Relaxed structures from a DFT study of Y in place of Hf paired with a vacancy of O at the 180° domain wall on (010) in polar orthorhombic (Pca21) HfO2

They can include metastable forms and reference structures, such as a clean host or a free molecule. Learned potentials proposed many of the starting structures, and made any amorphous part.

The defect with the wall at one place (Hf55O111Y, charge +1), relaxed in r2SCAN+rVV10:
167
Lattice="5.0433 5.2312 0 -5.0433 5.2312 0 0.0001 0.0002 35.0619" pbc="T T T"
O -1.25 1.355 0.243
O -3.772 6.47 0.246
O 1.271 6.47 0.246
O -1.25 6.586 0.244
Hf 0.046 2.788 1.173
Hf -2.476 5.041 1.175
Hf 2.567 5.041 1.175
Hf 0.046 8.019 1.174
O -3.122 3.27 2.118
O 1.921 3.27 2.117
O -0.599 4.562 2.117
O -0.6 9.793 2.117
O -0.598 1.944 2.898
O -3.118 5.89 2.899
O 1.925 5.89 2.899
O -0.598 7.176 2.899
Hf 0.053 0.173 3.852
Hf 0.053 5.404 3.852
Hf -2.468 7.665 3.853
Hf 2.575 7.665 3.853
O -1.214 3.856 4.791
O -3.735 3.985 4.791
O 1.309 3.985 4.791
O -1.214 9.087 4.791
O 1.309 1.371 5.226
O -1.212 6.471 5.227
O 3.831 6.471 5.227
O 1.309 6.602 5.227
Hf 0.049 2.791 6.162
Hf -2.473 5.054 6.163
Hf 2.571 5.054 6.163
Hf 0.049 8.022 6.162
O -3.129 3.283 7.12
O 1.915 3.283 7.12
O -0.605 4.565 7.119
O -0.606 9.796 7.119
O -0.613 1.956 7.9
O -3.133 5.894 7.901
O 1.909 5.894 7.901
O -0.613 7.188 7.901
Hf 0.029 0.185 8.84
Hf 0.029 5.417 8.84
Hf -2.492 7.668 8.841
Hf 2.551 7.668 8.841
O 1.252 3.871 9.772
O -1.27 3.987 9.771
O 3.773 3.987 9.771
O 1.253 9.101 9.773
O 1.279 1.376 10.231
O -1.242 6.482 10.233
O 3.802 6.482 10.232
O 1.279 6.607 10.231
Hf -0.024 2.804 11.131
Hf -2.546 5.057 11.134
Hf 2.498 5.058 11.134
Hf -0.024 8.034 11.133
O -1.898 3.292 12.106
O 3.143 3.29 12.105
O 0.621 4.572 12.107
O 0.619 9.805 12.105
O 0.6 1.961 12.881
O -1.926 5.902 12.886
O 3.12 5.905 12.883
O 0.597 7.194 12.884
Hf -0.059 0.194 13.809
Hf -0.06 5.417 13.812
Hf -2.584 7.68 13.809
Hf 2.464 7.683 13.812
O 1.208 3.862 14.783
O -1.31 4.003 14.788
O 3.73 4.004 14.78
O 1.212 9.107 14.778
O 1.193 1.253 15.218
O -1.325 1.396 15.207
O 1.195 6.484 15.208
O -1.328 6.628 15.211
Hf -0.059 2.801 16.138
Hf -2.583 5.078 16.13
Hf 2.461 5.073 16.12
Hf -0.065 8.049 16.108
O -1.908 3.317 17.125
O 3.143 3.32 17.14
O 0.603 4.568 17.113
O 0.601 9.803 17.121
O 0.598 1.959 17.912
O -1.941 5.932 17.877
O 3.12 5.911 17.853
O 0.595 7.191 17.851
Hf -0.076 0.188 18.822
Hf -0.069 5.465 18.784
Hf -2.588 7.706 18.823
Hf 2.414 7.68 18.779
O 1.19 3.925 19.745
O 1.21 9.121 19.747
O -1.325 4.027 19.759
O 3.715 4.026 19.84
O -1.368 1.42 20.156
O 1.171 6.473 20.23
O -1.343 6.655 20.204
O 1.155 1.332 20.34
Hf -0.16 2.901 20.962
Hf -2.585 5.095 21.178
Hf 2.464 5.071 21.177
Hf -0.043 8.042 21.166
O -4.326 4.54 22.073
O -1.808 3.371 22.18
O 0.698 4.342 22.218
O 3.242 3.381 22.267
O 3.193 6.05 22.776
O -1.964 5.991 22.894
O 0.611 7.12 22.876
Y 4.955 5.25 23.908
Hf -0.043 5.358 23.883
Hf 2.469 7.661 23.888
Hf -2.401 7.72 24.022
O 1.196 3.791 24.789
O -1.319 4.011 24.838
O 1.244 8.95 24.949
O 3.707 3.932 24.994
O -3.774 6.524 25.125
O 1.225 6.371 25.21
O -1.341 1.41 25.272
O -1.241 6.578 25.287
Hf -0.047 2.761 26.226
Hf -2.572 5.041 26.247
Hf 2.464 5.06 26.301
Hf -0.011 7.967 26.312
O -1.856 3.309 27.221
O 0.652 4.522 27.196
O 0.65 9.779 27.202
O -1.851 8.518 27.26
O 0.686 1.893 27.897
O -1.835 5.909 27.922
O 3.204 5.917 27.943
O 0.721 7.111 27.943
Hf -0.015 0.154 28.944
Hf -0.019 5.373 28.945
Hf -2.543 7.652 28.944
Hf 2.524 7.669 28.952
O 1.231 3.827 29.864
O -1.286 3.988 29.88
O 3.758 3.989 29.879
O 1.235 9.06 29.863
O -1.268 1.367 30.292
O -3.8 6.449 30.287
O 1.25 6.451 30.294
O -1.271 6.59 30.285
Hf -0.022 2.778 31.268
Hf -2.549 5.041 31.267
Hf 2.498 5.041 31.263
Hf -0.024 8.006 31.26
O -1.889 3.265 32.197
O 0.634 4.552 32.197
O -1.891 8.492 32.196
O 0.633 9.782 32.196
O 0.653 1.932 32.972
O -1.871 5.886 32.971
O 3.173 5.886 32.97
O 0.65 7.166 32.972
Hf 0 0.167 33.941
Hf 0 5.4 33.941
Hf -2.521 7.655 33.943
Hf 2.52 7.654 33.942
O -1.223 3.851 34.848
O -3.743 3.974 34.848
O 1.3 3.974 34.847
O -1.222 9.083 34.849

The defect with the wall at one place (Hf55O111Y, charge +1), relaxed in r2SCAN+rVV10:
167
Lattice="5.0433 5.2312 0 -5.0433 5.2312 0 0.0001 0.0002 35.0619" pbc="T T T"
O -1.218 1.378 0.222
O -3.741 6.484 0.224
O 1.302 6.483 0.225
O -1.218 6.608 0.223
Hf 0.085 2.806 1.122
Hf -2.437 5.059 1.125
Hf 2.607 5.059 1.125
Hf 0.085 8.036 1.124
O -3.082 3.292 2.096
O 1.959 3.293 2.097
O -0.56 4.574 2.098
O -0.558 9.807 2.095
O -0.539 1.963 2.872
O -3.058 5.907 2.874
O 1.987 5.903 2.877
O -0.536 7.196 2.875
Hf 0.12 0.195 3.8
Hf 0.121 5.418 3.803
Hf -2.403 7.684 3.803
Hf 2.645 7.682 3.8
O -1.147 3.864 4.774
O -3.669 4.006 4.77
O 1.371 4.005 4.779
O -1.151 9.109 4.768
O -1.132 1.255 5.208
O -1.135 6.486 5.199
O -3.658 6.629 5.197
O 1.389 6.629 5.202
Hf 0.12 2.802 6.129
Hf -2.4 5.074 6.111
Hf 2.644 5.079 6.121
Hf 0.126 8.05 6.099
O -3.082 3.321 7.131
O 1.969 3.319 7.115
O -0.541 4.57 7.104
O -0.54 9.805 7.112
O -3.059 5.912 7.843
O -0.534 7.193 7.842
O -0.537 1.96 7.902
O 2.002 5.933 7.867
Hf 0.137 0.189 8.813
Hf 0.13 5.466 8.775
Hf -2.353 7.681 8.769
Hf 2.649 7.707 8.814
O -1.129 3.926 9.735
O 1.386 4.028 9.749
O -1.149 9.122 9.738
O -3.654 4.026 9.831
O -3.614 6.652 10.146
O -1.11 6.474 10.221
O 1.404 6.656 10.194
O -1.095 1.333 10.33
Hf 0.221 2.902 10.953
Hf -2.403 5.071 11.168
Hf 2.646 5.096 11.169
Hf 0.104 8.042 11.158
O -0.657 9.773 12.064
O 1.868 3.372 12.171
O -0.637 4.341 12.209
O -3.181 3.381 12.258
O -3.132 6.05 12.767
O 2.023 5.991 12.884
O -0.551 7.12 12.867
Y -4.893 5.249 13.899
Hf 0.104 5.357 13.874
Hf -2.409 7.661 13.88
Hf 2.462 7.719 14.014
O -1.135 3.79 14.78
O 1.38 4.011 14.829
O -1.183 8.949 14.94
O -3.646 3.932 14.985
O -1.209 1.291 15.115
O -1.164 6.37 15.201
O -3.641 6.641 15.264
O 1.302 6.577 15.278
Hf 0.108 2.76 16.218
Hf 2.633 5.041 16.238
Hf -2.403 5.06 16.293
Hf 0.072 7.966 16.303
O 1.917 3.308 17.212
O -0.591 4.522 17.187
O -0.589 9.779 17.193
O -3.13 3.285 17.25
O -0.625 1.893 17.888
O -3.143 5.916 17.935
O 1.896 5.908 17.914
O -0.659 7.11 17.935
Hf 0.076 0.153 18.935
Hf 0.08 5.373 18.936
Hf -2.463 7.668 18.943
Hf 2.604 7.651 18.936
O -1.17 3.826 19.855
O -3.698 3.989 19.87
O 1.346 3.987 19.871
O -1.175 9.059 19.854
O 3.861 6.448 20.278
O -1.19 6.451 20.285
O -3.715 6.598 20.283
O 1.331 6.59 20.276
Hf 0.083 2.777 21.26
Hf -2.438 5.04 21.255
Hf 2.609 5.04 21.259
Hf 0.085 8.006 21.251
O -3.092 3.261 22.187
O 1.95 3.265 22.189
O -0.573 4.552 22.188
O -0.573 9.782 22.187
O -0.593 1.931 22.963
O -3.113 5.886 22.961
O 1.931 5.885 22.963
O -0.589 7.166 22.964
Hf 0.061 0.167 23.933
Hf 0.06 5.4 23.932
Hf -2.46 7.654 23.933
Hf 2.581 7.655 23.934
O 1.283 3.852 24.84
O -1.24 3.974 24.839
O 3.804 3.974 24.839
O 1.283 9.083 24.84
O -1.211 6.471 25.299
O 3.833 6.47 25.299
O -3.733 6.586 25.297
O 1.31 6.587 25.298
Hf 0.015 2.788 26.227
Hf -2.507 5.042 26.229
Hf 2.536 5.042 26.229
Hf 0.015 8.019 26.227
O -1.86 3.271 27.171
O -4.383 4.562 27.171
O 0.66 4.562 27.171
O -1.86 8.502 27.171
O 0.659 1.945 27.951
O -1.864 5.891 27.952
O 3.179 5.891 27.952
O 0.659 7.176 27.952
Hf 0.007 0.174 28.905
Hf 0.007 5.405 28.905
Hf -2.515 7.666 28.907
Hf 2.529 7.666 28.907
O 1.274 3.857 29.845
O -1.248 3.986 29.845
O 3.795 3.986 29.845
O 1.274 9.088 29.845
O -1.248 1.372 30.28
O -3.771 6.472 30.28
O 1.273 6.472 30.28
O -1.248 6.603 30.28
Hf 0.011 2.792 31.215
Hf -2.51 5.055 31.216
Hf 2.533 5.055 31.216
Hf 0.011 8.024 31.215
O -1.854 3.284 32.173
O -4.377 4.566 32.172
O 0.666 4.566 32.172
O -1.854 8.515 32.173
O 0.674 1.958 32.953
O -1.848 5.896 32.954
O 3.194 5.895 32.954
O 0.674 7.189 32.954
Hf 0.031 0.187 33.893
Hf 0.032 5.419 33.893
Hf -2.49 7.669 33.894
Hf 2.553 7.67 33.895
O -1.191 3.872 34.825
O -3.712 3.988 34.824
O 1.331 3.988 34.824
O -1.192 9.103 34.826

The defect with the wall at one place (Hf55O111Y, charge +1), relaxed in r2SCAN+rVV10:
167
Lattice="5.0433 5.2312 0 -5.0433 5.2312 0 0.0001 0.0002 35.0619" pbc="T T T"
O -1.27 1.366 0.234
O -3.793 6.477 0.236
O 1.251 6.477 0.236
O -1.27 6.597 0.234
Hf 0.027 8.027 1.15
Hf 0.027 2.796 1.15
Hf -2.495 5.05 1.152
Hf 2.548 5.05 1.152
O -3.143 3.281 2.108
O 1.901 3.281 2.108
O -0.62 4.569 2.107
O -0.62 9.8 2.107
O -0.612 1.956 2.889
O -3.132 5.897 2.889
O 1.911 5.897 2.889
O -0.612 7.188 2.889
Hf 0.038 0.182 3.829
Hf 0.039 5.414 3.828
Hf -2.483 7.673 3.83
Hf 2.56 7.673 3.83
O -1.233 3.866 4.781
O -3.754 3.993 4.781
O 1.289 3.994 4.78
O -1.233 9.097 4.782
O 1.297 1.38 5.217
O -1.224 6.479 5.217
O 3.819 6.479 5.217
O 1.297 6.612 5.217
Hf 0.033 2.8 6.136
Hf -2.489 5.063 6.139
Hf 2.555 5.064 6.14
Hf 0.033 8.03 6.14
O -3.145 3.294 7.109
O 1.898 3.294 7.108
O -0.624 4.571 7.111
O -0.622 9.802 7.11
O -0.623 1.968 7.888
O -3.147 5.901 7.891
O 1.9 5.9 7.893
O -0.625 7.197 7.892
Hf 0.017 0.198 8.815
Hf 0.018 5.423 8.819
Hf -2.508 7.674 8.816
Hf 2.543 7.678 8.819
O 1.24 3.873 9.761
O -1.278 3.991 9.766
O 3.76 3.993 9.758
O 1.243 9.117 9.757
O 1.269 1.387 10.229
O -1.254 6.489 10.224
O 3.792 6.489 10.219
O 1.269 6.622 10.22
Hf -0.035 2.808 11.123
Hf -2.559 5.069 11.116
Hf 2.485 5.065 11.105
Hf -0.041 8.055 11.093
O -1.914 3.298 12.091
O 3.135 3.302 12.107
O 0.596 4.586 12.079
O 0.594 9.821 12.088
O 0.586 1.972 12.913
O -1.955 5.918 12.88
O 3.105 5.896 12.858
O 0.581 7.207 12.856
Hf -0.071 0.19 13.807
Hf -0.064 5.468 13.77
Hf -2.583 7.702 13.809
Hf 2.42 7.675 13.766
O 1.197 3.931 14.724
O -1.319 4.021 14.736
O 1.217 9.127 14.726
O 3.722 4.019 14.82
O -1.358 1.414 15.146
O 1.18 6.478 15.218
O -1.334 6.65 15.192
O 1.166 1.336 15.327
Hf -0.152 2.903 15.943
Hf -0.037 8.042 16.149
Hf -2.578 5.094 16.16
Hf 2.471 5.069 16.159
O -4.321 4.542 17.055
O -1.802 3.368 17.161
O 3.245 3.379 17.248
O 0.701 4.344 17.198
O 3.189 6.046 17.764
O -1.961 5.989 17.878
O 0.612 7.123 17.861
Y 4.956 5.249 18.89
Hf -0.04 5.358 18.866
Hf 2.472 7.661 18.871
Hf -2.399 7.718 19.004
O 1.199 3.791 19.771
O -1.316 4.011 19.82
O 1.246 8.95 19.932
O 3.708 3.932 19.977
O -3.772 6.524 20.106
O 1.226 6.372 20.194
O -1.339 1.411 20.255
O -1.24 6.578 20.27
Hf -0.045 2.761 21.208
Hf -2.571 5.041 21.23
Hf 2.466 5.06 21.283
Hf -0.009 7.967 21.295
O -1.853 3.311 22.205
O 0.655 4.521 22.18
O -1.848 8.519 22.244
O 0.653 9.779 22.186
O 0.687 1.892 22.878
O -1.835 5.91 22.903
O 3.204 5.918 22.925
O 0.721 7.11 22.925
Hf -0.018 0.153 23.926
Hf -0.022 5.372 23.926
Hf -2.546 7.654 23.926
Hf 2.521 7.67 23.934
O 1.226 3.823 24.852
O -1.29 3.992 24.868
O 3.754 3.994 24.868
O 1.231 9.056 24.851
O -1.27 1.374 25.271
O -3.803 6.443 25.266
O 1.247 6.445 25.273
O -1.273 6.596 25.264
Hf 2.497 5.044 26.249
Hf -0.025 8.003 26.245
Hf -0.023 2.775 26.254
Hf -2.55 5.045 26.253
O -1.868 3.281 27.202
O 0.655 4.537 27.202
O -1.87 8.508 27.201
O 0.654 9.767 27.201
O 0.666 1.913 27.937
O -1.858 5.905 27.937
O 3.186 5.906 27.935
O 0.662 7.147 27.938
Hf -0.021 0.159 28.926
Hf -0.02 5.392 28.926
Hf -2.542 7.664 28.928
Hf 2.499 7.663 28.927
O 1.234 3.839 29.86
O -1.288 3.987 29.86
O 3.755 3.987 29.86
O 1.234 9.071 29.86
O -1.282 1.366 30.284
O -3.804 6.46 30.285
O 1.24 6.46 30.285
O -1.281 6.598 30.285
Hf -0.031 2.784 31.239
Hf -2.551 5.046 31.241
Hf 2.492 5.046 31.242
Hf -0.03 8.015 31.24
O -1.898 3.272 32.186
O 3.145 3.273 32.186
O 0.622 4.56 32.185
O 0.622 9.791 32.185
O 0.632 1.945 32.964
O -1.891 5.891 32.964
O 3.152 5.891 32.964
O 0.632 7.176 32.964
Hf -0.017 0.177 33.917
Hf -0.018 5.408 33.917
Hf -2.539 7.663 33.919
Hf 2.504 7.663 33.919
O -1.243 3.862 34.839
O -3.764 3.98 34.837
O 1.28 3.98 34.837
O -1.243 9.094 34.839

The defect with the wall at one place (Hf55O111Y, charge +1), relaxed in r2SCAN+rVV10:
167
Lattice="5.0433 5.2312 0 -5.0433 5.2312 0 0.0001 0.0002 35.0619" pbc="T T T"
O -1.272 1.369 0.233
O -3.795 6.481 0.235
O 1.248 6.481 0.235
O -1.272 6.6 0.233
Hf 0.024 2.8 1.15
Hf -2.498 5.055 1.152
Hf 2.546 5.055 1.152
Hf 0.024 8.031 1.15
O -3.148 3.287 2.109
O 1.895 3.287 2.109
O -0.625 4.572 2.109
O -0.625 9.803 2.109
O -0.618 1.96 2.887
O -3.137 5.903 2.888
O 1.906 5.903 2.888
O -0.617 7.192 2.887
Hf 0.035 0.187 3.828
Hf 0.035 5.419 3.828
Hf -2.486 7.679 3.83
Hf 2.557 7.679 3.83
O -1.237 3.868 4.787
O -3.757 4.003 4.787
O 1.286 4.004 4.787
O -1.236 9.099 4.787
O 1.293 1.393 5.213
O -1.228 6.479 5.214
O 3.815 6.48 5.215
O 1.292 6.625 5.213
Hf 0.026 2.804 6.141
Hf -2.497 5.074 6.143
Hf 2.547 5.074 6.144
Hf 0.026 8.034 6.142
O -3.178 3.318 7.133
O 1.866 3.318 7.132
O -0.655 4.564 7.131
O 4.39 4.564 7.132
O -0.647 1.962 7.876
O -3.17 5.928 7.874
O 1.876 5.926 7.874
O -0.65 7.19 7.874
Hf 0.024 0.2 8.818
Hf 0.021 5.426 8.819
Hf -2.5 7.689 8.821
Hf 2.547 7.695 8.822
O -1.252 3.88 9.796
O -3.771 4.021 9.789
O 1.271 4.011 9.789
O -1.248 9.111 9.791
O 1.289 1.4 10.226
O -1.233 6.493 10.219
O 3.811 6.491 10.224
O 1.286 6.634 10.21
Hf 0.021 2.812 11.146
Hf -2.502 5.085 11.144
Hf 2.54 5.073 11.124
Hf 0.022 8.049 11.123
O -3.156 3.312 12.099
O 1.894 3.308 12.117
O -0.64 4.589 12.113
O 4.399 4.587 12.136
O -0.621 1.985 12.914
O -3.153 5.917 12.935
O 1.858 5.928 12.864
O -0.639 7.234 12.89
Hf 0.016 0.18 13.832
Hf 0.001 5.476 13.794
Hf -2.51 7.699 13.833
Hf 2.496 7.657 13.793
O 1.219 3.927 14.721
O -1.299 4.006 14.73
O 1.248 9.098 14.731
O 3.751 3.982 14.812
O -1.262 6.495 15.224
O 3.766 6.482 15.197
O 1.261 6.596 15.245
O 1.258 1.452 15.332
Hf -0.136 2.899 15.938
Hf 2.493 5.044 16.163
Hf -2.56 5.073 16.168
Hf -0.019 8.036 16.151
O -4.366 4.589 17.011
O -1.829 3.318 17.141
O 3.214 3.338 17.223
O 0.661 4.361 17.175
O 3.121 5.987 17.822
O -1.974 5.949 17.905
O 0.576 7.153 17.898
Y 4.966 5.248 18.893
Hf -0.03 5.356 18.873
Hf 2.472 7.646 18.886
Hf -2.386 7.701 19.005
O 1.213 3.79 19.758
O -1.303 3.996 19.816
O 1.257 8.955 19.931
O 3.724 3.918 19.97
O -3.764 6.526 20.111
O 1.235 6.375 20.21
O -1.325 1.4 20.264
O -1.231 6.563 20.281
Hf -0.032 2.758 21.206
Hf -2.559 5.034 21.23
Hf 2.479 5.052 21.28
Hf 0 7.963 21.295
O -1.848 3.304 22.202
O 0.662 4.52 22.175
O -1.845 8.511 22.24
O 0.658 9.776 22.185
O 0.69 1.89 22.881
O -1.833 5.903 22.908
O 3.205 5.912 22.926
O 0.72 7.111 22.931
Hf -0.013 0.15 23.926
Hf -0.016 5.369 23.926
Hf -2.54 7.649 23.927
Hf 2.525 7.667 23.934
O 1.232 3.821 24.851
O -1.285 3.989 24.867
O 3.76 3.99 24.866
O 1.237 9.054 24.851
O -1.265 1.371 25.27
O -3.797 6.441 25.266
O 1.253 6.443 25.274
O -1.267 6.593 25.265
Hf 2.502 5.042 26.249
Hf -0.02 8.002 26.245
Hf -0.018 2.773 26.253
Hf -2.544 5.042 26.253
O -1.864 3.279 27.202
O 0.658 4.536 27.202
O -1.866 8.506 27.2
O 0.658 9.766 27.2
O 0.669 1.912 27.936
O -1.855 5.904 27.937
O 3.189 5.905 27.935
O 0.665 7.146 27.937
Hf -0.018 0.159 28.925
Hf -0.018 5.392 28.925
Hf -2.539 7.663 28.927
Hf 2.502 7.663 28.927
O 1.236 3.84 29.86
O -1.286 3.987 29.859
O 3.757 3.987 29.859
O 1.236 9.071 29.86
O -1.28 1.367 30.283
O -3.802 6.461 30.285
O 1.241 6.461 30.285
O -1.279 6.598 30.285
Hf -0.03 2.785 31.239
Hf -2.551 5.047 31.241
Hf 2.493 5.047 31.242
Hf -0.029 8.017 31.24
O -1.897 3.274 32.185
O 3.146 3.274 32.186
O 0.622 4.562 32.185
O 0.622 9.793 32.185
O 0.632 1.947 32.963
O -1.891 5.893 32.963
O 3.152 5.893 32.963
O 0.632 7.178 32.963
Hf -0.019 0.18 33.917
Hf -0.019 5.41 33.917
Hf -2.541 7.665 33.919
Hf 2.503 7.665 33.919
O -1.245 3.866 34.839
O -3.765 3.984 34.837
O 1.278 3.984 34.837
O -1.245 9.097 34.839

The defect with the wall at one place (Hf55O111Y, charge +1), relaxed in r2SCAN+rVV10:
167
Lattice="5.0433 5.2312 0 -5.0433 5.2312 0 0.0001 0.0002 35.0619" pbc="T T T"
O -1.215 1.366 0.231
O -3.738 6.477 0.233
O 1.306 6.477 0.232
O -1.215 6.597 0.231
Hf 0.085 2.796 1.146
Hf -2.437 5.05 1.147
Hf 2.606 5.05 1.148
Hf 0.085 8.028 1.146
O -3.083 3.282 2.105
O 1.96 3.282 2.105
O -0.56 4.568 2.105
O -0.561 9.799 2.105
O -0.548 1.954 2.882
O -3.067 5.899 2.883
O 1.976 5.899 2.883
O -0.547 7.185 2.882
Hf 0.109 0.181 3.823
Hf 0.109 5.413 3.823
Hf -2.412 7.675 3.824
Hf 2.631 7.675 3.825
O -1.159 3.861 4.782
O -3.679 3.998 4.782
O 1.364 3.999 4.782
O -1.159 9.092 4.782
O -1.15 1.242 5.208
O -1.15 6.473 5.209
O -3.673 6.619 5.208
O 1.371 6.618 5.209
Hf 0.107 2.798 6.135
Hf -2.415 5.067 6.138
Hf 2.629 5.067 6.138
Hf 0.107 8.028 6.137
O -3.093 3.31 7.128
O 1.948 3.311 7.128
O -0.572 4.556 7.13
O -0.57 9.788 7.127
O -0.56 1.948 7.865
O -3.08 5.922 7.866
O 1.966 5.918 7.869
O -0.558 7.18 7.868
Hf 0.118 0.192 8.811
Hf 0.12 5.415 8.815
Hf -2.404 7.687 8.815
Hf 2.644 7.685 8.812
O -1.148 3.858 9.791
O -3.669 4.011 9.787
O 1.371 4.01 9.796
O -1.151 9.103 9.786
O -1.131 1.251 10.218
O -1.133 6.482 10.208
O -3.656 6.632 10.207
O 1.39 6.632 10.211
Hf 0.12 2.801 11.144
Hf -2.4 5.075 11.127
Hf 2.643 5.08 11.135
Hf 0.125 8.049 11.114
O -3.084 3.32 12.143
O 1.969 3.317 12.128
O -0.543 4.57 12.118
O -0.543 9.805 12.125
O -0.542 1.962 12.916
O -3.067 5.911 12.86
O 1.993 5.934 12.88
O -0.544 7.195 12.858
Hf 0.124 0.188 13.828
Hf 0.12 5.47 13.789
Hf -2.366 7.678 13.785
Hf 2.638 7.705 13.829
O -1.143 3.934 14.746
O 1.373 4.025 14.749
O -1.163 9.122 14.746
O -3.668 4.018 14.837
O -1.121 6.479 15.245
O -3.628 6.637 15.17
O 1.389 6.653 15.211
O -1.113 1.342 15.333
Hf 0.213 2.904 15.958
Hf -2.414 5.065 16.175
Hf 2.635 5.094 16.18
Hf 0.088 8.048 16.17
O 4.409 4.582 17.048
O 1.901 3.343 17.141
O -0.626 4.337 17.215
O -3.177 3.37 17.252
O -3.101 6.025 17.815
O 1.979 5.955 17.903
O -0.553 7.16 17.914
Y -4.906 5.24 18.915
Hf 0.029 5.374 18.901
Hf -2.459 7.669 18.901
Hf 2.413 7.688 19.008
O 1.221 3.835 19.777
O -1.306 3.982 19.791
O 3.731 3.905 19.909
O 1.255 8.974 20.003
O -1.225 1.359 20.072
O -1.22 6.445 20.254
O 1.256 6.515 20.298
O -3.688 6.604 20.307
Hf 0.003 2.763 21.218
Hf 2.51 5.029 21.218
Hf -2.516 5.045 21.269
Hf -0.069 7.963 21.312
O -1.837 3.274 22.179
O 3.155 3.275 22.223
O 0.673 4.539 22.157
O 0.646 9.776 22.198
O 0.669 1.924 22.936
O -1.826 5.905 22.937
O 3.218 5.92 22.868
O 0.679 7.139 22.965
Hf -0.005 0.16 23.922
Hf 0.008 5.372 23.931
Hf 2.528 7.663 23.921
Hf -2.535 7.654 23.951
O 1.249 3.829 24.86
O -1.27 3.983 24.855
O 3.771 3.989 24.855
O 1.257 9.06 24.854
O -1.261 1.368 25.257
O -3.78 6.445 25.279
O 1.273 6.44 25.274
O -1.249 6.589 25.279
Hf 0.004 8.003 26.243
Hf -0.006 2.77 26.252
Hf -2.522 5.04 26.25
Hf 2.522 5.043 26.253
O -1.843 3.278 27.199
O -4.365 4.535 27.2
O 0.678 4.533 27.201
O -1.842 8.507 27.197
O 0.692 1.916 27.938
O -1.833 5.899 27.94
O 3.219 5.905 27.934
O 0.694 7.145 27.933
Hf 0.015 0.16 28.926
Hf 0.012 5.392 28.925
Hf -2.508 7.661 28.925
Hf 2.534 7.661 28.928
O 1.272 3.839 29.858
O -1.251 3.984 29.857
O 3.793 3.985 29.857
O 1.272 9.07 29.858
O -1.244 1.366 30.283
O -3.766 6.459 30.284
O 1.277 6.459 30.282
O -1.244 6.598 30.284
Hf 0.011 2.783 31.238
Hf -2.51 5.046 31.24
Hf 2.532 5.046 31.24
Hf 0.01 8.014 31.239
O -1.854 3.273 32.183
O -4.377 4.559 32.183
O 0.666 4.559 32.183
O -1.854 8.505 32.183
O 0.681 1.946 32.961
O -1.842 5.89 32.961
O 3.201 5.89 32.961
O 0.681 7.176 32.961
Hf 0.034 0.177 33.916
Hf 0.034 5.408 33.916
Hf -2.488 7.662 33.917
Hf 2.556 7.662 33.917
O -1.188 3.861 34.835
O -3.709 3.981 34.833
O 1.335 3.981 34.834
O -1.188 9.092 34.835
